Relaxed point defects in SnGe4Te4Se (R3m)

Each is one defect in a periodic cell, named by the atoms that it adds and removes. Nearby atoms may have rearranged, and its site needn't be the most stable one. Unless it was free, the lattice is the bulk crystal's, which may come from another functional.

One Se vacancy (Ge28Se6Sn7Te28, charge +2), relaxed in r2SCAN:
69
Lattice="-8.3863 -7.2628 0 2.0966 -10.8942 0 0 -2.4209 18.4669" pbc="T T T"
Se -2.064 -13.391 1.319
Se -4.258 -9.652 1.349
Se -0.11 -9.702 1.325
Se -2.108 -6.122 1.343
Se -6.272 -6.025 1.348
Se 0.003 -2.339 1.343
Ge -6.26 -15.691 3.534
Ge -4.19 -12.135 3.545
Ge 0.037 -12.102 3.501
Ge -6.241 -8.5 3.528
Ge -2.073 -8.448 3.537
Ge -4.182 -4.859 3.537
Ge 0.075 -4.854 3.548
Te -6.3 -18.093 4.945
Te -2.033 -3.638 4.945
Te -4.17 -14.543 5.032
Te -6.283 -10.872 5.043
Te -2.14 -10.935 4.962
Te -4.2 -7.264 4.994
Te -0.024 -7.256 5.034
Ge -4.159 -16.932 7.246
Ge -6.272 -13.315 7.245
Ge -2.076 -6.072 7.241
Ge -2.08 -13.307 7.263
Ge -4.173 -9.682 7.263
Ge 0.034 -9.68 7.252
Ge 0.018 -2.43 7.263
Te -6.298 -15.724 8.693
Te -4.204 -12.099 8.706
Te -0.016 -12.093 8.716
Te -6.299 -8.47 8.715
Te -2.092 -8.462 8.717
Te -4.208 -4.835 8.702
Te -0.017 -4.84 8.694
Ge -6.269 -18.165 10.89
Ge -4.165 -14.556 10.906
Ge -6.26 -10.887 10.884
Ge -2.102 -10.894 10.905
Ge -4.162 -7.276 10.89
Ge 0.01 -7.244 10.931
Ge -2.078 -3.614 10.879
Te -4.225 -9.671 12.331
Te -0.019 -2.401 12.34
Te -4.206 -16.983 12.371
Te -6.265 -13.295 12.385
Te -2.126 -13.321 12.355
Te -0.043 -9.662 12.378
Te -2.106 -6.028 12.362
Ge -6.269 -15.751 14.453
Ge -2.089 -15.683 14.522
Ge 0.052 -12.137 14.494
Ge -2.043 -8.494 14.5
Ge -0.017 -4.888 14.502
Ge -4.196 -12.123 14.563
Ge -6.287 -8.492 14.592
Te -6.304 -18.16 15.929
Te -4.232 -14.505 15.924
Te -0.038 -7.273 15.901
Te -0.02 -14.524 15.979
Te -6.327 -11.033 16.112
Te -1.997 -10.823 16.09
Te -4.33 -7.187 16.081
Sn -4.115 -16.993 18.377
Sn -2.159 -13.376 18.382
Sn -6.307 -13.219 18.427
Sn 2.063 -13.248 18.387
Sn -0.098 -9.757 18.385
Sn -4.203 -9.675 18.385
Sn -2.029 -6.07 18.391

One Se vacancy (Ge28Se6Sn7Te28, charge -2), loosely relaxed in r2SCAN:
69
Lattice="-8.3863 -7.2628 0 2.0966 -10.8942 0 0 -2.4209 18.4669" pbc="T T T"
Sn -4.232 -14.588 0.004
Sn -2.043 -10.877 0.01
Sn 2.001 -10.92 0.038
Sn -4.16 -7.233 0.046
Sn -2.142 -3.724 0.028
Se -2.143 -13.359 1.358
Se -4.193 -9.663 1.377
Se -0.108 -2.451 1.416
Se -6.35 -6.196 1.471
Se -0.036 -9.854 1.593
Se -2.197 -6.036 1.594
Sn -6.022 -13.159 1.798
Ge -0.002 -12.012 3.378
Ge -2.113 -8.448 3.424
Ge -4.047 -4.935 3.413
Ge -6.285 -15.582 3.455
Ge -6.339 -8.459 3.505
Ge 0.117 -4.975 3.468
Ge -4.32 -12.22 3.771
Te -2.187 -10.901 4.923
Te -6.367 -18.224 4.967
Te -4.257 -7.306 4.955
Te -0.062 -7.313 4.972
Te -2.171 -3.713 5.031
Te -4.256 -14.585 5.078
Te -6.354 -10.936 5.082
Ge -2.082 -13.405 7.089
Ge -2.112 -5.958 7.074
Ge -0.026 -2.405 7.123
Ge -4.233 -16.96 7.182
Ge -6.314 -13.327 7.17
Ge -4.203 -9.724 7.188
Ge -0.036 -9.727 7.205
Te -0.066 -12.156 8.629
Te -4.269 -12.145 8.638
Te -6.363 -8.499 8.639
Te -2.163 -8.504 8.625
Te -4.266 -4.864 8.619
Te -0.076 -4.861 8.616
Te -6.366 -15.775 8.665
Ge -6.289 -18.178 10.793
Ge -4.195 -14.517 10.806
Ge -6.292 -10.905 10.809
Ge -2.092 -10.866 10.782
Ge -4.209 -7.291 10.835
Ge -0.013 -7.262 10.813
Ge -2.11 -3.638 10.831
Te -4.247 -16.958 12.269
Te -6.346 -13.325 12.282
Te -2.139 -13.309 12.263
Te -4.235 -9.701 12.285
Te -0.043 -9.7 12.268
Te -2.16 -6.074 12.297
Te -0.051 -2.44 12.281
Ge -6.291 -15.743 14.499
Ge -2.099 -15.743 14.493
Ge -4.194 -12.095 14.531
Ge -0.022 -12.121 14.484
Ge -6.352 -8.454 14.475
Ge -2.085 -8.466 14.463
Ge 0.022 -4.887 14.513
Te -6.386 -18.139 15.948
Te -6.336 -10.857 15.948
Te -2.121 -10.881 15.944
Te -4.23 -7.266 15.89
Te -4.25 -14.546 16.003
Te -0.046 -14.547 15.957
Te -0.021 -7.306 15.975
Sn -6.31 -13.31 18.455

One Se vacancy (Ge28Se6Sn7Te28, charge -3, atomic moments summing to 0.5 μB), loosely relaxed in r2SCAN:
69
Lattice="-8.3863 -7.2628 0 2.0966 -10.8942 0 0 -2.4209 18.4669" pbc="T T T"
Sn -4.256 -14.577 0.02
Sn -6.32 -10.923 -0.001
Sn -2.052 -10.885 0.047
Sn 2.004 -10.914 0.06
Sn -4.156 -7.242 0.086
Sn -2.152 -3.721 0.05
Se -2.146 -13.352 1.397
Se -4.187 -9.671 1.422
Se -0.092 -2.444 1.413
Se -6.344 -6.188 1.494
Se -0.037 -9.864 1.621
Se -2.216 -6.008 1.618
Sn -6.254 -13.289 1.676
Ge -0.01 -11.969 3.447
Ge -6.3 -15.577 3.45
Ge -6.327 -8.468 3.536
Ge -2.095 -8.493 3.492
Ge 0.103 -4.988 3.462
Ge -4.057 -4.92 3.464
Ge -4.369 -12.244 3.558
Te -6.331 -18.208 5.009
Te -4.264 -14.558 5.048
Te -2.121 -10.864 5.002
Te -4.242 -7.302 4.985
Te -0.041 -7.293 5.004
Te -6.351 -10.948 5.052
Te -2.161 -3.698 5.076
Ge -2.071 -13.398 7.055
Ge -2.09 -5.941 7.09
Ge -0.001 -2.394 7.108
Ge -4.234 -16.944 7.174
Ge -6.283 -13.328 7.153
Ge -0.068 -9.75 7.159
Ge -4.174 -9.734 7.177
Te -0.051 -12.15 8.627
Te -4.246 -12.136 8.648
Te -6.335 -8.486 8.648
Te -2.15 -8.503 8.63
Te -4.252 -4.846 8.621
Te -0.046 -4.843 8.62
Te -6.355 -15.763 8.658
Ge -6.296 -18.18 10.768
Ge -4.199 -14.527 10.785
Ge -6.287 -10.902 10.785
Ge -2.097 -10.874 10.76
Ge -4.207 -7.287 10.827
Ge -0.011 -7.27 10.798
Ge -2.112 -3.639 10.824
Te -4.247 -16.96 12.258
Te -6.343 -13.323 12.274
Te -2.141 -13.313 12.256
Te -4.226 -9.696 12.276
Te -0.043 -9.697 12.262
Te -2.147 -6.064 12.305
Te -0.045 -2.435 12.271
Ge -2.103 -15.752 14.488
Ge -6.297 -15.743 14.488
Ge -4.2 -12.098 14.526
Ge -0.026 -12.124 14.471
Ge -6.351 -8.462 14.468
Ge -2.093 -8.475 14.457
Ge 0.012 -4.895 14.5
Te -6.383 -18.138 15.935
Te -0.049 -14.543 15.949
Te -6.338 -10.859 15.946
Te -2.121 -10.884 15.943
Te -4.23 -7.271 15.896
Te -4.25 -14.548 16.001
Te -0.026 -7.3 15.973

One Te vacancy (Ge28Se7Sn7Te27, charge +2), relaxed in r2SCAN:
69
Lattice="-8.3863 -7.2628 0 2.0966 -10.8942 0 0 -2.4209 18.4669" pbc="T T T"
Sn -6.306 -10.894 0.02
Se -0.057 -9.695 1.304
Se -6.308 -6.025 1.335
Se -2.104 -6.057 1.398
Se 0.014 -2.441 1.358
Se -4.395 -9.566 1.545
Se -6.311 -13.551 1.569
Se -1.907 -13.195 1.564
Ge -0.226 -12.268 3.348
Ge -6.273 -15.473 3.374
Ge -6.049 -8.587 3.352
Ge -4.177 -12.099 3.53
Ge -1.985 -8.467 3.501
Ge -4.204 -4.932 3.482
Ge -0.014 -4.779 3.49
Te -4.22 -14.514 4.944
Te -6.281 -10.872 4.948
Te -2.093 -10.935 4.949
Te -4.135 -7.319 4.931
Te 0.029 -7.192 4.948
Te -2.174 -3.656 4.922
Ge -4.195 -16.982 7.238
Ge -6.238 -13.349 7.224
Ge -2.076 -13.291 7.241
Ge -4.186 -9.72 7.236
Ge 0.062 -9.695 7.25
Ge -2.064 -6.069 7.185
Ge 0.019 -2.387 7.235
Te -2.037 -8.486 8.624
Te -4.241 -4.908 8.632
Te -0.014 -4.781 8.612
Te -6.283 -15.718 8.724
Te -4.199 -12.11 8.697
Te -0.027 -12.102 8.727
Te -6.268 -8.504 8.72
Ge -6.271 -18.164 10.911
Ge -4.168 -14.54 10.932
Ge -6.263 -10.88 10.908
Ge -2.074 -10.922 10.908
Ge -4.176 -7.26 10.924
Ge 0.023 -7.285 10.925
Ge -2.053 -3.631 10.902
Te -4.199 -16.965 12.376
Te -6.3 -13.321 12.385
Te -2.081 -13.317 12.382
Te -4.208 -9.686 12.362
Te -0.015 -9.686 12.36
Te -2.102 -6.05 12.37
Te -0.015 -2.419 12.354
Ge -6.263 -15.733 14.514
Ge -2.097 -15.746 14.541
Ge -4.164 -12.133 14.53
Ge -2.076 -8.462 14.513
Ge 0.028 -12.086 14.601
Ge -6.258 -8.514 14.579
Ge 0.011 -4.841 14.552
Te -4.228 -14.53 15.942
Te -2.098 -10.88 15.998
Te -4.226 -7.273 15.999
Te -0.022 -7.24 15.972
Te -6.235 -18.123 16.071
Te -0.072 -14.495 16.052
Te -6.303 -10.963 16.052
Sn -2.083 -13.307 18.427
Sn -0.047 -9.715 18.391
Sn -4.194 -9.614 18.407
Sn -2.044 -6.067 18.414
Sn -0.003 -2.425 18.382
Sn -4.204 -16.965 18.465

One Te vacancy (Ge28Se7Sn7Te27, charge -2), relaxed in r2SCAN:
69
Lattice="-8.3863 -7.2628 0 2.0966 -10.8942 0 0 -2.4209 18.4669" pbc="T T T"
Sn -4.313 -14.597 0.086
Se -2.242 -13.367 1.316
Se -4.254 -9.689 1.345
Se -0.07 -9.714 1.349
Se -2.131 -6.142 1.402
Se -6.339 -6.047 1.399
Se -0.067 -2.447 1.352
Se -6.311 -13.378 1.455
Ge -2.098 -8.424 3.397
Ge -4.177 -4.909 3.395
Ge -0.023 -4.836 3.423
Ge -6.301 -15.733 3.455
Ge -4.193 -12.133 3.467
Ge 0.005 -12.125 3.476
Ge -6.312 -8.503 3.455
Te -6.347 -18.19 4.95
Te -4.235 -14.555 4.913
Te -6.346 -10.907 4.918
Te -2.133 -10.916 4.916
Te -4.244 -7.287 4.907
Te -0.053 -7.268 4.904
Te -2.137 -3.667 4.904
Ge -4.2 -16.965 7.143
Ge -2.105 -13.304 7.14
Ge -0.006 -2.436 7.144
Ge -6.302 -13.345 7.152
Ge -4.203 -9.719 7.16
Ge -0.026 -9.703 7.15
Ge -2.112 -6.068 7.171
Te -6.341 -15.759 8.613
Te -4.238 -12.131 8.609
Te -0.045 -12.121 8.61
Te -6.34 -8.488 8.609
Te -2.16 -8.498 8.629
Te -0.046 -4.855 8.622
Te -4.242 -4.85 8.602
Ge -6.316 -18.197 10.874
Ge -4.213 -14.549 10.887
Ge -6.366 -10.927 10.887
Ge -2.14 -10.894 10.872
Ge -4.233 -7.284 10.892
Ge 0.004 -7.336 10.882
Ge -2.121 -3.653 10.853
Te -6.348 -13.336 12.335
Te -2.154 -13.33 12.327
Te -4.256 -9.697 12.327
Te -0.053 -9.741 12.347
Te -2.15 -6.073 12.323
Te -0.099 -2.445 12.335
Te -4.265 -16.981 12.357
Ge -2.034 -15.717 14.57
Ge -4.17 -12.082 14.59
Ge -2.148 -8.553 14.59
Ge -0.072 -4.882 14.6
Ge -6.249 -16.006 14.796
Ge -6.504 -8.322 14.821
Te -4.223 -14.531 15.97
Te -0.031 -14.505 16
Te -6.372 -10.939 16.036
Te -2.079 -10.943 16.003
Te -4.269 -7.271 15.999
Te -0.077 -7.321 15.991
Ge -5.911 -17.93 16.505
Sn -2.13 -13.303 18.339
Sn 2.062 -13.134 18.264
Sn 0.095 -9.79 18.302
Sn -4.109 -9.711 18.307
Sn -2.086 -6.049 18.334
Sn -6.355 -13.281 18.411

One Te vacancy (Ge28Se7Sn7Te27, charge -1, atomic moments summing to 0.7 μB), loosely relaxed in r2SCAN:
69
Lattice="-8.3863 -7.2628 0 2.0966 -10.8942 0 0 -2.4209 18.4669" pbc="T T T"
Sn -4.307 -14.593 0.076
Se -2.225 -13.367 1.31
Se -4.247 -9.706 1.337
Se -0.065 -2.388 1.334
Se -6.309 -13.33 1.419
Se -0.055 -9.712 1.366
Se -2.129 -6.165 1.369
Se -6.339 -6.055 1.392
Ge -2.106 -8.424 3.404
Ge -4.183 -4.898 3.424
Ge -0.026 -4.846 3.443
Ge -6.303 -15.744 3.461
Ge -4.201 -12.129 3.478
Ge -0.006 -12.123 3.475
Ge -6.311 -8.495 3.457
Te -6.343 -18.176 4.942
Te -4.234 -14.56 4.922
Te -6.35 -10.905 4.917
Te -2.137 -10.906 4.921
Te -4.24 -7.284 4.916
Te -0.052 -7.263 4.911
Te -2.133 -3.661 4.912
Ge -4.205 -16.966 7.15
Ge -6.299 -13.348 7.158
Ge -2.105 -13.309 7.152
Ge -4.207 -9.723 7.167
Ge -0.03 -9.713 7.153
Ge -2.116 -6.081 7.179
Ge -0.01 -2.446 7.159
Te -6.344 -15.758 8.609
Te -4.235 -12.135 8.619
Te -0.04 -12.121 8.616
Te -6.339 -8.489 8.613
Te -2.158 -8.505 8.629
Te -4.239 -4.854 8.605
Te -0.04 -4.859 8.628
Ge -6.311 -18.209 10.881
Ge -4.211 -14.556 10.876
Ge -6.373 -10.933 10.893
Ge -2.136 -10.906 10.883
Ge -4.235 -7.29 10.889
Ge 0.005 -7.344 10.873
Ge -2.123 -3.663 10.853
Te -6.344 -13.346 12.323
Te -2.158 -13.348 12.322
Te -4.251 -9.707 12.325
Te -0.043 -9.739 12.349
Te -2.149 -6.077 12.315
Te -0.098 -2.451 12.346
Te -4.257 -16.99 12.356
Ge -2.036 -15.724 14.564
Ge -4.184 -12.07 14.592
Ge -2.148 -8.56 14.582
Ge -0.077 -4.877 14.597
Ge -6.266 -15.98 14.79
Ge -6.506 -8.311 14.813
Te -4.226 -14.529 15.964
Te -0.026 -14.522 16.007
Te -6.379 -10.909 16.021
Te -2.094 -10.939 15.991
Te -4.259 -7.278 15.991
Te -0.057 -7.335 15.996
Ge -5.912 -17.917 16.493
Sn -2.122 -13.302 18.35
Sn 2.059 -13.146 18.28
Sn 0.082 -9.77 18.313
Sn -4.112 -9.727 18.294
Sn -2.093 -6.025 18.322
Sn -6.354 -13.272 18.395

One Te vacancy (Ge28Se7Sn7Te27, charge -3, atomic moments summing to 0.6 μB), relaxed in r2SCAN:
69
Lattice="-8.3863 -7.2628 0 2.0966 -10.8942 0 0 -2.4209 18.4669" pbc="T T T"
Se -6.325 -13.374 1.439
Se -2.103 -13.282 1.429
Se -4.244 -9.701 1.377
Se -0.031 -9.685 1.379
Se -6.338 -6.055 1.389
Se -2.138 -6.121 1.44
Se -0.038 -2.443 1.4
Ge -6.28 -15.738 3.443
Ge -0.03 -12.155 3.427
Ge -4.163 -12.141 3.445
Ge -6.318 -8.49 3.444
Ge -2.085 -8.408 3.398
Ge -4.168 -4.892 3.371
Ge 0 -4.831 3.394
Te -6.338 -18.176 4.936
Te -4.217 -14.545 4.919
Te -6.323 -10.903 4.911
Te -2.13 -10.908 4.908
Te -4.232 -7.268 4.9
Te -0.032 -7.256 4.9
Te -2.131 -3.664 4.895
Ge -4.216 -16.971 7.112
Ge -6.299 -13.341 7.132
Ge -2.105 -13.316 7.112
Ge -4.206 -9.716 7.142
Ge -0.02 -9.709 7.131
Ge -0.009 -2.438 7.114
Ge -2.121 -6.077 7.158
Te -6.343 -15.754 8.603
Te -4.231 -12.125 8.597
Te -0.044 -12.121 8.593
Te -6.343 -8.486 8.593
Te -2.153 -8.496 8.622
Te -4.249 -4.851 8.582
Te -0.045 -4.852 8.608
Ge -2.127 -3.655 10.842
Ge -6.315 -18.195 10.867
Ge -4.216 -14.554 10.883
Ge -6.367 -10.937 10.881
Ge -2.148 -10.899 10.872
Ge -4.242 -7.289 10.891
Ge -0.012 -7.337 10.874
Te -6.353 -13.341 12.33
Te -2.153 -13.329 12.326
Te -4.263 -9.7 12.335
Te -0.057 -9.734 12.349
Te -2.158 -6.069 12.318
Te -0.099 -2.443 12.326
Te -4.269 -16.98 12.362
Ge -2.042 -15.725 14.62
Ge -4.165 -12.079 14.618
Ge -2.153 -8.563 14.611
Ge -0.068 -4.889 14.619
Ge -6.278 -16.039 14.809
Ge -6.549 -8.329 14.835
Te -4.216 -14.524 16.009
Te -0.026 -14.513 16.025
Te -6.368 -10.93 16.047
Te -2.087 -10.928 16.017
Te -4.271 -7.274 16.034
Te -0.068 -7.317 16
Ge -6.109 -18.031 16.424
Sn -6.318 -20.378 18.261
Sn 0.106 -9.796 18.295
Sn -4.326 -17.035 18.392
Sn -2.105 -13.349 18.4
Sn -4.118 -9.706 18.357
Sn -2.105 -6.008 18.401
Sn -6.35 -13.308 18.45

One Ge vacancy (Ge27Se7Sn7Te28, charge -2), relaxed in r2SCAN:
69
Lattice="-8.3863 -7.2628 0 2.0966 -10.8942 0 0 -2.4209 18.4669" pbc="T T T"
Se -6.291 -13.311 1.439
Se -2.137 -13.302 1.407
Se -4.228 -9.693 1.405
Se 0.022 -9.641 1.449
Se -2.121 -6.061 1.425
Se -6.301 -6.047 1.419
Se -0.02 -2.463 1.447
Ge -6.285 -15.752 3.467
Ge -4.143 -12.111 3.485
Ge 0.029 -12.104 3.469
Ge -6.259 -8.472 3.479
Ge -2.045 -8.474 3.479
Ge -4.165 -4.827 3.484
Ge 0.038 -4.797 3.466
Te -6.296 -18.16 4.946
Te -4.195 -7.252 4.948
Te -0.005 -7.26 4.947
Te -4.202 -14.517 4.962
Te -6.29 -10.879 4.951
Te -2.095 -10.888 4.963
Te -2.101 -3.617 4.952
Ge -4.165 -16.947 7.165
Ge -6.269 -13.314 7.173
Ge -2.081 -13.314 7.163
Ge -4.165 -9.678 7.177
Ge 0.024 -9.678 7.166
Ge -2.074 -6.055 7.185
Ge 0.016 -2.424 7.185
Te -6.301 -15.727 8.635
Te -4.211 -12.097 8.638
Te -0.015 -12.1 8.632
Te -6.299 -8.46 8.641
Te -2.1 -8.472 8.642
Te -4.208 -4.833 8.636
Te -0.02 -4.835 8.651
Ge -6.283 -18.161 10.872
Ge -4.184 -14.536 10.887
Ge -6.273 -10.943 10.887
Ge -2.073 -10.868 10.889
Ge -4.241 -7.261 10.9
Ge 0.003 -7.261 10.891
Ge -2.083 -3.629 10.91
Te -4.248 -16.939 12.347
Te -2.128 -13.315 12.349
Te -4.228 -9.68 12.334
Te -0.016 -9.673 12.35
Te -0.02 -2.411 12.346
Te -6.31 -13.33 12.365
Te -2.124 -6.049 12.351
Ge -2.144 -15.662 14.636
Ge -4.129 -12.163 14.646
Ge 0.097 -12.085 14.645
Ge -6.35 -8.483 14.632
Ge -2.04 -8.405 14.627
Ge 0.001 -4.939 14.624
Te -0.027 -14.531 16.049
Te -6.307 -10.921 16.023
Te -2.077 -10.855 16.045
Te -4.242 -7.246 16.026
Te -6.301 -18.144 16.065
Te -4.22 -14.508 16.071
Te 0.006 -7.277 16.05
Sn -6.303 -20.488 18.389
Sn -4.186 -16.921 18.446
Sn -2.163 -13.353 18.358
Sn -6.319 -13.325 18.448
Sn -2.03 -6.075 18.383
Sn -4.191 -9.68 18.455
Sn 0.022 -9.693 18.459

One Sn vacancy (Ge28Se7Sn6Te28, charge -2), relaxed in r2SCAN:
69
Lattice="-8.3863 -7.2628 0 2.0966 -10.8942 0 0 -2.4209 18.4669" pbc="T T T"
Sn -4.161 -14.574 0.089
Sn -6.358 -10.892 0.068
Sn -2.062 -10.844 0.068
Sn -0.009 -7.352 0.062
Sn -4.263 -7.199 0.061
Sn -2.026 -3.605 0.076
Se -4.231 -9.682 1.444
Se -2.123 -6.063 1.449
Se -6.309 -13.341 1.458
Se -2.086 -13.296 1.48
Se -0.113 -9.639 1.561
Se -6.179 -5.968 1.597
Se -0.015 -2.574 1.598
Ge -1.938 -8.539 3.447
Ge -4.288 -4.919 3.432
Ge 0.02 -4.683 3.449
Ge -6.285 -15.757 3.528
Ge -4.156 -12.106 3.539
Ge 0.053 -12.124 3.545
Ge -6.251 -8.445 3.547
Te -6.284 -18.151 5.012
Te -4.225 -14.527 4.988
Te -6.281 -10.866 4.993
Te -2.097 -10.911 5.003
Te -4.212 -7.256 4.999
Te 0.005 -7.297 5.021
Te -2.085 -3.598 5.025
Ge 0.04 -9.619 7.136
Ge -0.022 -2.456 7.143
Ge -4.13 -16.974 7.159
Ge -6.259 -13.326 7.18
Ge -2.037 -13.326 7.172
Ge -4.174 -9.674 7.176
Ge -2.07 -6.065 7.15
Te -6.29 -15.722 8.644
Te -4.198 -12.093 8.649
Te -0.008 -12.105 8.634
Te -2.102 -8.465 8.641
Te -0.014 -4.849 8.642
Te -6.306 -8.467 8.652
Te -4.196 -4.842 8.654
Ge -6.272 -18.166 10.831
Ge -4.169 -14.526 10.833
Ge -6.264 -10.909 10.816
Ge -2.08 -10.9 10.844
Ge -4.185 -7.269 10.812
Ge 0.017 -7.267 10.844
Ge -2.074 -3.622 10.819
Te -4.213 -16.943 12.295
Te -6.302 -13.309 12.304
Te -2.105 -13.317 12.304
Te -4.217 -9.682 12.288
Te -0.021 -9.678 12.313
Te -2.121 -6.045 12.286
Te -0.014 -2.42 12.299
Ge -6.278 -15.802 14.535
Ge -2.066 -15.709 14.532
Ge 0.003 -12.108 14.514
Ge -6.281 -8.491 14.525
Ge -2.095 -8.48 14.547
Ge -0.005 -4.852 14.496
Ge -4.252 -12.097 14.551
Te -6.314 -18.2 15.999
Te -4.229 -14.521 15.975
Te -0.003 -14.5 15.977
Te -6.377 -10.879 15.984
Te -2.134 -10.892 15.991
Te -4.226 -7.259 15.993
Te -0.031 -7.259 15.975

One interstitial Se atom (Ge28Se8Sn7Te28, charge -2), loosely relaxed in r2SCAN:
71
Lattice="-8.3863 -7.2628 0 2.0966 -10.8942 0 0 -2.4209 18.4669" pbc="T T T"
Sn -6.205 -10.884 0.141
Sn -2.098 -10.696 0.122
Sn 0.471 -7.173 0.134
Sn -1.967 -3.712 0.108
Se -4.264 -4.814 0.939
Se -6.88 -6.394 1.169
Se -4.215 -9.532 1.496
Se -0.02 -9.496 1.545
Se -1.445 -6.015 1.535
Se 0.113 -2.437 1.67
Se -5.968 -13.143 1.761
Se -1.835 -12.732 1.826
Ge 0.116 -4.857 3.465
Ge -4.018 -12.029 3.564
Ge 0.019 -12.033 3.553
Ge -1.977 -8.433 3.635
Ge -6.191 -15.707 3.663
Ge -6.243 -8.452 3.659
Ge -4.084 -4.779 3.757
Te -4.123 -14.387 5.105
Te -6.174 -10.779 5.134
Te 0.097 -7.199 5.062
Te -1.965 -3.52 5.067
Te -6.151 -18.03 5.166
Te -1.985 -10.764 5.16
Te -4.1 -7.213 5.169
Ge -4.202 -17.004 7.18
Ge -6.229 -13.309 7.244
Ge -2.05 -13.313 7.221
Ge -4.183 -9.683 7.162
Ge 0.03 -9.695 7.209
Ge -2.086 -6.067 7.242
Ge 0.047 -2.472 7.178
Te -6.261 -15.682 8.705
Te -4.164 -12.06 8.698
Te 0.039 -12.064 8.678
Te -6.284 -8.443 8.696
Te -2.062 -8.433 8.702
Te -4.167 -4.791 8.676
Te 0.025 -4.802 8.709
Ge -6.316 -18.226 10.775
Ge -4.255 -14.572 10.784
Ge -6.314 -10.96 10.812
Ge -2.093 -10.919 10.799
Ge -4.233 -7.331 10.785
Ge -0.013 -7.302 10.818
Ge -2.163 -3.691 10.774
Te -4.256 -16.97 12.244
Te -2.168 -13.304 12.247
Te -0.072 -2.446 12.237
Te -6.311 -13.314 12.313
Te -4.211 -9.698 12.26
Te -0.016 -9.679 12.288
Te -2.159 -6.055 12.263
Ge -2.229 -15.824 14.282
Ge -0.124 -12.233 14.304
Ge -6.371 -8.601 14.301
Ge -2.174 -8.593 14.377
Ge -0.118 -4.982 14.405
Ge -6.356 -15.827 14.473
Ge -4.26 -12.19 14.569
Te -6.387 -18.325 15.74
Te -0.198 -14.628 15.699
Te -4.33 -7.304 15.701
Te -6.472 -10.936 15.908
Te -2.129 -10.878 15.929
Te -0.124 -7.334 15.904
Te -4.255 -14.594 15.973
Sn -4.569 -9.665 18.271
Sn -4.484 -17.262 18.371
Sn 1.626 -13.609 18.408

One interstitial Te atom (Ge28Se7Sn7Te29, charge -2), relaxed in r2SCAN:
71
Lattice="-8.3863 -7.2628 0 2.0966 -10.8942 0 0 -2.4209 18.4669" pbc="T T T"
Sn -2.139 -10.693 0.125
Sn 0.613 -7.251 0.055
Sn -6.18 -10.822 0.184
Te -4.041 -4.532 0.838
Se -6.756 -6.277 1.185
Se -1.302 -6.02 1.408
Se 0.003 -9.521 1.483
Se -4.216 -9.445 1.479
Se -5.888 -13.062 1.807
Se 0.162 -2.326 1.828
Se -2.016 -12.564 2.047
Ge 0.086 -4.838 3.485
Ge -4.048 -11.988 3.589
Ge -0.041 -12.012 3.604
Ge -6.201 -15.683 3.698
Ge -6.306 -8.444 3.703
Ge -2.016 -8.436 3.714
Ge -4.183 -4.823 3.811
Te -2.063 -3.535 5.034
Te -4.171 -14.351 5.147
Te 0.074 -7.179 5.087
Te -6.175 -17.992 5.214
Te -6.281 -10.735 5.215
Te -2.003 -10.708 5.284
Te -4.1 -7.232 5.255
Ge -4.242 -17.011 7.208
Ge -4.211 -9.7 7.166
Ge -0.006 -9.711 7.247
Ge 0.044 -2.493 7.181
Ge -6.263 -13.326 7.267
Ge -2.078 -13.319 7.253
Ge -2.131 -6.08 7.253
Te -6.275 -15.674 8.75
Te -4.193 -12.065 8.709
Te 0.003 -12.066 8.703
Te -6.337 -8.441 8.716
Te -2.096 -8.435 8.722
Te -4.19 -4.795 8.7
Te 0.002 -4.796 8.727
Ge -6.328 -18.258 10.755
Ge -4.277 -14.607 10.772
Ge -6.349 -11 10.783
Ge -2.099 -10.967 10.768
Ge -4.219 -7.368 10.774
Ge -0.017 -7.325 10.812
Ge -2.19 -3.724 10.769
Te -4.257 -16.994 12.228
Te -2.186 -13.321 12.246
Te -4.233 -9.733 12.224
Te -0.094 -2.471 12.225
Te -6.324 -13.335 12.314
Te -0.032 -9.696 12.269
Te -2.169 -6.071 12.275
Ge -6.377 -8.674 14.226
Ge -2.209 -15.839 14.288
Ge -0.13 -12.289 14.265
Ge -2.205 -8.667 14.309
Ge -6.297 -15.92 14.368
Ge -0.111 -5.015 14.373
Ge -4.257 -12.213 14.58
Te -4.359 -7.356 15.628
Te -6.373 -18.373 15.661
Te -0.172 -14.647 15.73
Te -0.098 -7.436 15.761
Te -6.457 -10.963 15.889
Te -2.111 -10.902 15.945
Te -4.288 -14.618 15.969
Sn -4.521 -9.627 18.168
Sn -4.595 -17.149 18.314
Sn -1.412 -6.188 18.363
Sn 1.731 -13.571 18.452
